Relaxed point defects in Hg2Ta2O7 (Fd-3m)

Each is one defect in a periodic cell, named by the atoms that it adds and removes. Nearby atoms may have rearranged, and its site needn't be the most stable one. Unless it was free, the lattice is the bulk crystal's, which may come from another functional.

One O vacancy (Hg16O55Ta16), relaxed in r2SCAN:
87
Lattice="0 10.4818 0 -10.4818 0 0 -10.4818 10.4818 10.4818" pbc="T T T"
Ta -7.859 2.624 0.042
Ta -5.243 5.241 0.019
Ta -2.619 7.864 0.017
Ta -10.487 10.478 0.04
O -1.327 9.157 0.729
O -6.557 3.927 0.811
O -9.267 6.637 1.247
O -3.847 11.698 1.247
O -1.98 6.539 1.339
O -3.945 8.503 1.339
O -9.175 9.788 1.341
O -11.177 11.79 1.341
O -9.175 3.336 1.36
O -3.956 4.527 1.367
O -5.957 6.527 1.367
O -7.147 11.79 1.36
O -11.815 3.919 1.979
O -6.565 9.15 1.979
Hg -5.113 2.591 2.51
Hg -7.892 5.37 2.51
Ta -13.091 5.245 2.644
Hg -10.492 7.896 2.647
Ta -5.239 7.874 2.644
Hg -13.069 10.473 2.647
Ta -7.869 10.491 2.661
Ta -10.474 13.097 2.661
O -9.2 11.765 3.284
O -3.931 6.552 3.359
O -11.794 5.909 3.956
O -6.531 7.086 3.973
O -8.513 9.139 3.952
O -11.756 9.209 3.98
O -4.575 9.171 3.956
O -6.573 11.176 3.967
O -11.826 12.453 3.952
O -13.879 14.434 3.973
O -9.789 14.392 3.967
O -9.151 6.512 4.542
O -14.453 11.814 4.542
Hg -7.089 13.876 4.484
Hg -15.59 5.375 5.287
Ta -7.856 7.84 5.26
Hg -13.063 7.903 5.288
Hg -10.482 10.483 5.318
Ta -5.267 10.498 5.265
Ta -13.125 13.109 5.26
Ta -10.467 15.698 5.265
O -6.555 9.155 5.916
O -11.811 14.41 5.916
O -9.171 8.449 6.57
O -14.425 9.798 6.567
O -16.366 11.783 6.592
O -12.516 11.795 6.57
O -14.433 13.826 6.584
O -9.183 15.08 6.592
O -11.167 17.022 6.567
O -7.139 17.014 6.584
O -14.327 17.12 6.667
O -9.352 11.613 6.752
O -11.811 9.154 7.235
O -17.038 14.409 7.201
Hg -15.73 7.897 7.89
Ta -13.125 10.478 7.885
Hg -7.919 10.482 7.882
Hg -10.483 13.047 7.882
Ta -15.742 13.1 7.875
Ta -18.347 15.705 7.875
Hg -13.068 15.717 7.89
Ta -10.488 18.322 7.885
O -14.425 11.79 8.576
O -9.176 17.022 8.576
O -17.061 9.209 9.156
O -11.811 11.126 9.208
O -17.036 12.45 9.222
O -18.997 14.411 9.222
O -15.059 14.398 9.227
O -11.756 14.386 9.156
O -17.049 16.388 9.227
O -11.811 17.632 9.201
O -13.815 19.636 9.201
O -9.839 19.636 9.208
O -19.654 11.793 9.915
O -14.428 17.019 9.87
Hg -15.728 10.474 10.467
Hg -13.063 13.075 10.462
Hg -10.492 15.719 10.467
Hg -18.372 18.384 10.462
